Relaxed structures: Fm-3m PrN(100) on P42/mnm SnO2(100)

6 cells of PrN(100) on 5 of SnO2(100), with [01-3] along [012]; the film is strained by −2.6% and −3.7% in the plane and +2.1% along its normal. The learned potential PET-MAD placed the film on the substrate, for up to three pairs of terminations. DFT then relaxed up to 6 Å on each side of the interface, with the rest of the substrate held and the rest of the film rigid, and the same atoms of each slab alone.

The interface (54 N, 80 O, 54 Pr and 40 Sn atoms), relaxed in r2SCAN+rVV10:
228
Lattice="-6.4097 4.7519 0 -3.2048 -9.5039 0 0 0 56" pbc="T T F"
O -3.206 -7.779 6.653
O -6.411 -3.027 6.653
O -3.206 -3.027 6.653
O -6.41 1.725 6.653
O -3.206 1.725 6.653
Sn -4.808 -7.183 7.687
Sn -8.013 -2.431 7.687
Sn -4.808 -2.431 7.687
Sn -1.603 -2.431 7.687
Sn -4.808 2.321 7.687
O -6.41 -6.079 8.547
O -3.205 -6.079 8.547
O -6.41 -1.327 8.547
O -3.205 -1.327 8.547
O -6.41 3.425 8.547
O -8.013 -3.779 9.205
O -4.809 -3.779 9.205
O -1.604 -3.779 9.205
O -4.809 0.973 9.205
O -1.604 0.973 9.205
Sn -3.206 -9.499 10.089
Sn -6.411 -4.747 10.089
Sn -3.206 -4.747 10.089
Sn -6.411 0.005 10.089
Sn -3.206 0.005 10.089
O -8.013 -5.681 10.997
O -4.809 -5.681 10.997
O -8.013 -0.93 10.997
O -4.809 -0.93 10.997
O -1.604 -0.93 10.997
O -3.205 -8.053 11.548
O -6.41 -3.301 11.548
O -3.205 -3.301 11.548
O -6.41 1.451 11.548
O -3.205 1.451 11.548
Sn -4.807 -7.128 12.461
Sn -8.012 -2.376 12.461
Sn -4.807 -2.376 12.461
Sn -1.602 -2.376 12.461
Sn -4.807 2.376 12.461
O -6.41 -6.204 13.385
O -3.205 -6.204 13.385
O -6.41 -1.452 13.385
O -3.205 -1.452 13.385
O -6.41 3.3 13.385
O -8.012 -3.828 13.914
O -4.807 -3.828 13.914
O -1.602 -3.828 13.914
O -4.807 0.923 13.914
O -1.602 0.924 13.914
Sn -6.41 -4.752 14.837
Sn -3.205 -4.752 14.837
Sn -6.41 0 14.837
Sn -3.205 0 14.837
Sn 0 0 14.837
O -8.012 -5.676 15.761
O -4.807 -5.676 15.761
O -8.012 -0.924 15.761
O -4.807 -0.923 15.761
O -1.602 -0.923 15.761
O -3.205 -8.052 16.29
O -6.41 -3.299 16.29
O -3.205 -3.3 16.29
O -6.41 1.452 16.29
O -3.205 1.452 16.29
Sn -4.807 -7.128 17.213
Sn -8.012 -2.376 17.213
Sn -4.807 -2.376 17.213
Sn -1.602 -2.376 17.213
Sn -4.807 2.376 17.213
O -6.41 -6.204 18.137
O -3.205 -6.204 18.137
O -6.41 -1.452 18.137
O -3.205 -1.452 18.137
O -6.41 3.3 18.137
O -8.012 -3.828 18.666
O -4.807 -3.828 18.666
O -1.602 -3.828 18.666
O -4.807 0.923 18.666
O -1.602 0.924 18.666
Sn -6.41 -4.752 19.589
Sn -3.205 -4.752 19.589
Sn -6.41 0 19.589
Sn -3.205 0 19.589
Sn 0 0 19.589
O -8.014 -5.692 20.534
O -4.809 -5.691 20.486
O -8.01 -0.893 20.519
O -4.814 -0.901 20.514
O -1.594 -0.93 20.531
O -3.163 -8.061 21.049
O -3.239 -3.294 21.041
O -3.207 1.426 21.044
O -6.416 -3.287 21.07
O -6.412 1.412 21.097
Sn -4.8 -7.17 21.893
Sn -1.619 -2.427 21.972
Sn -7.993 -2.306 21.968
Sn -4.824 -2.307 21.973
Sn -4.804 2.334 21.99
O -6.377 -6.179 22.825
O -3.261 -6.184 22.817
O -3.17 -1.403 22.843
O -6.414 3.274 22.942
O -6.419 -1.379 22.963
O -4.816 -3.728 23.423
O -8.025 -3.691 23.479
O -4.692 1.03 23.549
O -1.548 1.018 23.479
O -1.752 -3.736 23.559
Sn -6.418 -4.737 24.194
Sn -3.294 -4.855 24.305
Sn -9.556 -4.77 24.331
Sn -3.133 -0.056 24.326
Sn -6.446 0.021 24.606
O -7.921 -5.391 25.403
O -8.337 -1 25.417
O -4.546 -0.879 25.429
O -4.966 -5.207 25.502
O -1.454 -0.451 25.581
Pr -6.62 2.713 27.649
Pr -6.585 -5.271 27.672
Pr -8.201 -2.025 27.691
Pr -4.957 -0.492 27.806
Pr -3.424 -3.668 27.902
Pr -1.757 1.072 27.873
N -4.175 1.886 28.046
N -8.995 -4.414 28.07
N -5.83 -2.884 28.068
N -7.342 0.365 28.097
N -4.156 -6.091 28.166
N -2.58 -1.345 28.172
Pr -4.188 -6.038 30.542
Pr -8.975 -4.447 30.498
N -3.403 -3.663 30.492
Pr -5.824 -2.863 30.506
Pr -2.578 -1.279 30.549
Pr -7.374 0.315 30.512
N -1.785 1.085 30.542
Pr -4.204 1.906 30.497
N -4.987 -0.486 30.64
N -6.594 -5.243 30.651
N -8.19 -2.055 30.676
N -6.582 2.693 30.66
N -4.187 -6.023 33.211
Pr -6.592 -5.232 33.21
N -8.995 -4.439 33.211
Pr -3.388 -3.648 33.21
N -5.79 -2.855 33.211
Pr -8.195 -2.064 33.21
N -2.585 -1.271 33.211
Pr -4.99 -0.48 33.21
N -7.392 0.313 33.211
Pr -1.785 1.104 33.21
N -4.187 1.897 33.211
Pr -6.592 2.688 33.21
Pr -4.189 -6.024 35.866
N -6.591 -5.231 35.867
Pr -8.996 -4.44 35.866
N -3.386 -3.647 35.867
Pr -5.791 -2.856 35.866
N -8.193 -2.063 35.867
Pr -2.586 -1.272 35.866
N -4.989 -0.479 35.867
Pr -7.394 0.312 35.866
N -1.784 1.105 35.867
Pr -4.189 1.896 35.866
N -6.591 2.689 35.867
N -4.187 -6.023 38.524
Pr -6.592 -5.232 38.523
N -8.995 -4.439 38.524
Pr -3.388 -3.648 38.523
N -5.79 -2.855 38.524
Pr -8.195 -2.064 38.523
N -2.585 -1.271 38.524
Pr -4.99 -0.48 38.523
N -7.392 0.313 38.524
Pr -1.785 1.104 38.523
N -4.187 1.897 38.524
Pr -6.592 2.688 38.523
Pr -4.189 -6.024 41.179
N -6.591 -5.231 41.18
Pr -8.996 -4.44 41.179
N -3.386 -3.647 41.18
Pr -5.791 -2.856 41.179
N -8.193 -2.063 41.18
Pr -2.586 -1.272 41.179
N -4.989 -0.479 41.18
Pr -7.394 0.312 41.179
N -1.784 1.105 41.18
Pr -4.189 1.896 41.179
N -6.591 2.689 41.18
N -4.187 -6.023 43.837
Pr -6.592 -5.232 43.836
N -8.995 -4.439 43.837
Pr -3.388 -3.648 43.836
N -5.79 -2.855 43.837
Pr -8.195 -2.064 43.836
N -2.585 -1.271 43.837
Pr -4.99 -0.48 43.836
N -7.392 0.313 43.837
Pr -1.785 1.104 43.836
N -4.187 1.897 43.837
Pr -6.592 2.688 43.836
Pr -4.187 -6.026 46.513
Pr -8.994 -4.442 46.513
Pr -5.789 -2.858 46.513
Pr -2.584 -1.274 46.513
Pr -7.392 0.309 46.513
Pr -4.187 1.894 46.513
N -6.589 -5.23 46.625
N -3.384 -3.646 46.625
N -8.192 -2.062 46.625
N -4.987 -0.478 46.625
N -1.782 1.106 46.625
N -6.589 2.69 46.625
N -4.182 -6.027 49.018
N -8.989 -4.442 49.018
N -5.784 -2.859 49.018
N -2.58 -1.275 49.018
N -7.387 0.309 49.018
N -4.182 1.893 49.018
Pr -6.59 -5.233 49.158
Pr -3.385 -3.649 49.158
Pr -8.192 -2.065 49.158
Pr -4.987 -0.481 49.158
Pr -1.783 1.103 49.158
Pr -6.59 2.687 49.158

The strained slab of Fm-3m PrN(100) alone (54 N and 54 Pr atoms), relaxed in r2SCAN+rVV10:
108
Lattice="-6.4097 4.7519 0 -3.2048 -9.5039 0 0 0 34.56" pbc="T T F"
Pr -6.61 -5.101 6.734
Pr -3.405 -3.518 6.734
Pr -8.212 -1.934 6.734
Pr -5.007 -0.35 6.734
Pr -1.803 1.235 6.734
Pr -6.61 2.818 6.734
N -4.204 -5.895 6.858
N -9.011 -4.311 6.858
N -5.806 -2.727 6.858
N -2.602 -1.143 6.858
N -7.409 0.441 6.858
N -4.204 2.025 6.858
Pr -4.206 -5.894 9.313
N -6.609 -5.102 9.259
Pr -9.013 -4.31 9.313
N -3.404 -3.518 9.259
Pr -5.808 -2.726 9.313
N -8.212 -1.934 9.259
Pr -2.603 -1.142 9.313
N -5.007 -0.35 9.259
Pr -7.411 0.442 9.313
N -1.802 1.234 9.259
Pr -4.206 2.026 9.313
N -6.609 2.818 9.259
N -4.205 -5.893 11.973
Pr -6.61 -5.102 11.972
N -9.012 -4.309 11.973
Pr -3.405 -3.518 11.972
N -5.807 -2.725 11.973
Pr -8.212 -1.934 11.972
N -2.602 -1.141 11.973
Pr -5.007 -0.35 11.972
N -7.409 0.443 11.973
Pr -1.802 1.234 11.972
N -4.205 2.027 11.973
Pr -6.61 2.818 11.972
Pr -4.206 -5.894 14.628
N -6.608 -5.101 14.629
Pr -9.013 -4.31 14.628
N -3.404 -3.517 14.629
Pr -5.808 -2.726 14.628
N -8.211 -1.933 14.629
Pr -2.604 -1.142 14.628
N -5.006 -0.349 14.629
Pr -7.411 0.442 14.628
N -1.801 1.235 14.629
Pr -4.206 2.026 14.628
N -6.608 2.819 14.629
N -4.205 -5.893 17.286
Pr -6.61 -5.102 17.285
N -9.012 -4.309 17.286
Pr -3.405 -3.518 17.285
N -5.807 -2.725 17.286
Pr -8.212 -1.934 17.285
N -2.602 -1.141 17.286
Pr -5.007 -0.35 17.285
N -7.409 0.443 17.286
Pr -1.802 1.234 17.285
N -4.205 2.027 17.286
Pr -6.61 2.818 17.285
Pr -4.206 -5.894 19.941
N -6.608 -5.101 19.942
Pr -9.013 -4.31 19.941
N -3.404 -3.517 19.942
Pr -5.808 -2.726 19.941
N -8.211 -1.933 19.942
Pr -2.604 -1.142 19.941
N -5.006 -0.349 19.942
Pr -7.411 0.442 19.941
N -1.801 1.235 19.942
Pr -4.206 2.026 19.941
N -6.608 2.819 19.942
N -4.205 -5.893 22.599
Pr -6.61 -5.102 22.598
N -9.012 -4.309 22.599
Pr -3.405 -3.518 22.598
N -5.807 -2.725 22.599
Pr -8.212 -1.934 22.598
N -2.602 -1.141 22.599
Pr -5.007 -0.35 22.598
N -7.409 0.443 22.599
Pr -1.802 1.234 22.598
N -4.205 2.027 22.599
Pr -6.61 2.818 22.598
Pr -4.204 -5.896 25.276
Pr -9.011 -4.312 25.276
Pr -5.806 -2.728 25.276
Pr -2.602 -1.144 25.276
Pr -7.409 0.44 25.276
Pr -4.204 2.024 25.276
N -6.606 -5.1 25.387
N -3.402 -3.516 25.387
N -8.209 -1.932 25.387
N -5.004 -0.348 25.387
N -1.799 1.236 25.387
N -6.607 2.82 25.387
N -4.199 -5.896 27.78
N -9.007 -4.312 27.78
N -5.802 -2.728 27.78
N -2.597 -1.144 27.78
N -7.404 0.44 27.78
N -4.199 2.024 27.78
Pr -6.607 -5.103 27.921
Pr -3.402 -3.519 27.921
Pr -8.209 -1.935 27.921
Pr -5.005 -0.351 27.921
Pr -1.8 1.233 27.921
Pr -6.607 2.817 27.921
